Relaxed surfaces of WTeO6 (R-3)

Miller indices refer to the conventional cell with roughly a = 5.0 Å, c = 13.2 Å. A slab's termination, or an adsorbate's site, needn't be the most stable one. Unless it was free, the lattice is the bulk crystal's, which may come from another functional.

A (01-12) slab (18 O, 3 Te and 3 W atoms), relaxed in r2SCAN+rVV10+U:
24
Lattice="5.0014 0 0 0 5.2415 0 0 0 25.5831" pbc="T T F"
O 4.418 0.403 7.392
O 1.153 2.015 8.559
O 1.625 4.588 8.619
W 0.055 0.453 8.963
Te 2.501 3.083 9.331
O 4.078 4.086 9.531
O 3.566 1.57 9.587
O 0.535 0.565 10.978
O 1.79 3.207 11.007
O 4.025 2.312 12.359
O 3.439 4.898 12.373
Te 0 0.704 12.792
W 2.501 3.325 12.792
O 1.562 1.751 13.211
O 0.976 4.338 13.224
O 4.466 0.843 14.605
O 3.211 3.442 14.576
O 1.435 5.079 15.996
O 0.924 2.563 16.052
Te 2.501 3.566 16.252
W 4.946 0.954 16.62
O 3.377 2.061 16.964
O 3.848 4.634 17.024
O 0.584 1.005 18.191

A (10-10) slab (48 O, 8 Te and 8 W atoms), relaxed in r2SCAN+rVV10+U:
64
Lattice="5.0014 0 0 0 13.1233 0 0 0 25.2949" pbc="T T F"
O 0.547 7.152 6.351
O 4.557 0.42 6.508
O 1.796 3.316 7.64
O 3.147 9.703 7.591
O 1.679 11.977 7.645
O 3.42 5.415 7.657
Te 4.865 6.537 7.857
W 0.216 13.003 7.968
W 2.437 4.201 8.937
O 1.014 5.575 8.922
Te 2.547 10.696 8.928
O 4.05 12.003 8.874
O 0.652 1.276 9.044
O 4.272 7.721 9.117
O 4.037 3.265 9.265
O 0.881 9.836 9.29
O 1.962 12.026 10.32
O 1.523 3.352 10.361
O 3.441 9.838 10.398
O 3.142 5.47 10.46
O 3.493 1.088 10.641
Te 4.98 2.269 10.59
W 0.005 8.804 10.622
O 1.527 7.677 10.715
O 0.971 1.067 11.667
Te 2.527 6.497 11.844
O 4.049 7.653 11.766
W 2.495 13.046 11.814
O 4.38 3.307 12.019
O 0.598 9.873 11.998
O 4.039 12.018 12.104
O 0.955 5.468 12.216
O 1.545 12.03 13.078
O 3.463 5.479 13.191
O 3.122 1.068 13.276
O 1.903 7.625 13.297
W 0.005 4.452 13.481
O 3.454 9.844 13.528
Te 4.975 11.001 13.45
O 1.529 3.308 13.628
O 0.974 9.821 14.58
Te 2.523 2.106 14.705
O 4.009 3.286 14.654
W 2.496 8.694 14.673
O 4.36 12.028 14.835
O 0.978 1.022 14.934
O 4.061 7.66 14.897
O 0.539 5.471 14.975
O 3.465 1.11 16.03
O 1.62 7.661 16.005
O 3.23 9.776 16.178
O 1.848 3.099 16.251
W 0.064 0.174 16.358
O 3.452 5.494 16.421
Te 4.955 6.802 16.367
O 1.487 11.923 16.373
W 2.285 4.494 17.327
Te 2.637 10.96 17.438
O 0.822 5.52 17.65
O 4.082 12.082 17.638
O 0.705 1.059 17.655
O 4.355 7.795 17.704
O 2.945 3.954 18.787
O 1.954 10.346 18.943

A (2-1-13) slab (60 O, 10 Te and 10 W atoms), relaxed in r2SCAN+rVV10+U:
80
Lattice="8.6627 0 0 -2.8876 10.0775 0 0 0 25.595" pbc="T T F"
O 0.472 0.305 6.526
O 3.847 6.449 6.86
O 5.776 4.24 7.188
O 6.895 1.79 7.534
O 2.703 3.596 7.667
W 8.013 0.342 7.788
O 4.247 8.867 7.833
O 1.662 9.16 8.048
Te 4.114 6.943 8.535
Te 6.228 3.309 8.624
O -1.381 4.9 9.221
W 2.891 3.754 9.337
O 0.223 0.308 9.357
O 4.606 2.711 9.377
O 4.116 5.249 9.377
O 1.375 4.941 9.506
O 0.02 7.191 9.475
W 1.19 8.623 9.582
O -0.09 10.025 9.616
O 2.758 7.488 9.711
O 5.535 7.477 9.661
O 1.799 2.301 9.884
O 7.147 2.343 9.977
Te -0.107 5.523 10.494
Te 1.509 0.671 10.768
O 1.708 9.217 11.324
O -1.653 8.991 11.406
O 3.197 3.899 11.475
O -1.51 6.347 11.503
O -0.134 3.955 11.557
W 5.714 7.574 11.621
O 4.328 8.885 11.689
O 0.064 1.312 11.786
O 5.895 3.784 11.823
O 1.094 6.253 11.823
W 7.283 2.569 11.921
O 4.525 6.208 11.928
O 2.74 1.143 12.107
O 6.045 1.168 12.167
Te 4.331 4.455 12.797
Te 2.888 9.494 12.797
O 2.618 7.743 13.428
O 5.923 7.768 13.488
O 4.138 2.703 13.667
W 1.38 6.342 13.674
O 7.569 2.658 13.772
O 2.767 5.126 13.772
O -0.064 7.599 13.809
O 4.334 0.026 13.906
W 2.949 1.337 13.974
O 0.134 4.956 14.038
O 1.51 2.564 14.092
O 5.466 5.012 14.12
O -1.235 9.997 14.189
O 4.067 9.771 14.271
Te -1.509 8.24 14.827
Te 0.107 3.388 15.101
O 1.516 6.568 15.618
O -1.799 6.61 15.711
O 3.127 1.434 15.934
O 5.905 1.423 15.884
W 7.472 0.288 16.013
O 5.865 8.964 15.979
O -0.02 1.72 16.12
O 7.287 3.97 16.089
O 4.547 3.662 16.218
O 4.056 6.2 16.218
O -0.223 8.602 16.238
W 5.772 5.156 16.258
O 1.381 4.011 16.374
Te 2.434 5.602 16.971
Te 4.549 1.968 17.06
O 4.113 9.829 17.547
O 4.416 0.044 17.762
W 0.65 8.569 17.807
O 5.96 5.315 17.928
O 1.768 7.121 18.061
O 2.886 4.671 18.407
O 4.816 2.462 18.735
O -0.472 8.606 19.069

A (01-12) slab (30 O, 5 Te and 5 W atoms), relaxed in r2SCAN+rVV10+U with the first 14 atoms held:
40
Lattice="5.0014 0 0 0 5.2415 0 0 0 32.8128" pbc="T T F"
O 1.536 1.743 13.211
O 0.96 4.357 13.204
O 4.425 0.826 14.6
O 3.077 3.437 14.598
O 0.964 2.52 15.987
O 1.54 5.148 15.994
W 0 0.938 16.406
Te 2.501 3.559 16.406
O 3.461 1.971 16.819
O 4.037 4.598 16.826
O 0.576 1.051 18.213
O 1.925 3.681 18.214
O 3.465 0.134 19.602
O 4.041 2.761 19.608
O 4.423 0.421 7.324
O 1.14 2.027 8.542
O 1.597 4.593 8.602
W 0.028 0.469 8.905
Te 2.471 3.098 9.34
O 3.551 1.582 9.54
O 4.053 4.104 9.482
O 0.54 0.576 10.932
O 1.793 3.208 11.023
O 4.017 2.307 12.371
O 3.436 4.898 12.367
Te 5.001 0.701 12.718
W 2.496 3.326 12.848
W 2.505 3.793 19.964
Te 0.001 1.176 20.095
O 1.566 2.22 20.446
O 0.984 4.812 20.442
O 3.208 3.911 21.79
O 4.462 1.301 21.881
O 1.451 0.295 23.272
O 0.949 3.014 23.33
Te 2.53 4.02 23.472
W 4.973 1.408 23.908
O 3.405 2.525 24.21
O 3.862 5.092 24.27
O 0.578 1.456 25.489

A (10-10) slab (72 O, 12 Te and 12 W atoms), relaxed in r2SCAN+rVV10+U with the first 32 atoms held:
96
Lattice="5.0014 0 0 0 13.1233 0 0 0 31.07" pbc="T T F"
O 3.461 5.464 13.145
O 1.536 12.034 13.147
O 3.077 1.089 13.372
W 0 4.374 13.369
O 1.925 7.66 13.367
Te 0 10.936 13.369
O 1.54 3.285 13.594
O 3.465 9.838 13.591
O 4.037 3.285 14.591
O 0.96 9.838 14.589
Te 2.501 2.187 14.813
O 0.576 5.464 14.815
W 2.501 8.749 14.813
O 4.425 12.034 14.811
O 0.964 1.089 15.035
O 4.041 7.66 15.037
O 3.461 1.089 16.033
O 1.536 7.66 16.035
W 0 0 16.257
O 1.925 3.285 16.255
Te 0 6.562 16.257
O 3.077 9.838 16.259
O 3.465 5.464 16.479
O 1.54 12.034 16.481
O 0.96 5.464 17.476
O 4.037 12.034 17.479
O 0.576 1.089 17.703
W 2.501 4.374 17.701
O 4.425 7.66 17.698
Te 2.501 10.936 17.701
O 4.041 3.285 17.925
O 0.964 9.838 17.923
O 0.546 7.164 6.333
O 4.539 0.374 6.478
O 1.746 3.408 7.66
O 3.417 5.433 7.654
O 3.157 9.752 7.656
O 1.676 11.988 7.671
Te 4.871 6.538 7.837
W 0.2 12.993 7.951
O 1.01 5.628 8.949
O 4.043 12.042 8.913
O 0.669 1.286 9
W 2.437 4.243 8.969
Te 2.538 10.733 8.998
O 4.278 7.742 9.091
O 4.022 3.256 9.239
O 0.868 9.863 9.296
O 1.516 3.35 10.363
O 3.439 9.848 10.444
O 1.962 12.045 10.389
Te 4.984 2.244 10.532
O 3.099 5.514 10.465
W 4.992 8.78 10.589
O 3.503 1.073 10.668
O 1.53 7.703 10.732
O 0.978 1.083 11.665
O 4.055 7.663 11.763
O 4.353 3.279 11.949
Te 2.508 6.534 11.899
W 2.497 13.094 11.901
O 0.652 9.863 11.965
O 4.043 12.03 12.139
O 0.946 5.463 12.155
O 1.555 3.285 18.915
O 3.459 9.842 18.931
O 3.149 5.469 19.121
O 1.849 12.009 19.105
Te 4.994 2.214 19.171
W 0.004 8.778 19.169
O 3.447 1.086 19.307
O 1.523 7.666 19.405
O 0.971 1.045 20.338
O 3.999 7.675 20.402
Te 2.518 6.505 20.538
W 2.51 13.092 20.48
O 4.403 3.235 20.605
O 4.064 12.024 20.626
O 0.985 5.399 20.707
O 0.539 9.827 20.681
O 3.48 5.493 21.831
O 1.633 12.009 21.774
O 3.224 1.007 21.979
O 1.491 3.121 22.121
W 0.064 4.506 22.101
O 1.832 7.463 22.07
Te 4.964 11.14 22.072
O 3.46 9.83 22.157
W 2.301 8.879 23.119
Te 2.631 2.211 23.233
O 4.085 3.316 23.416
O 0.754 5.341 23.41
O 0.825 9.884 23.399
O 4.345 12.12 23.414
O 2.963 8.375 24.592
O 1.955 1.585 24.737
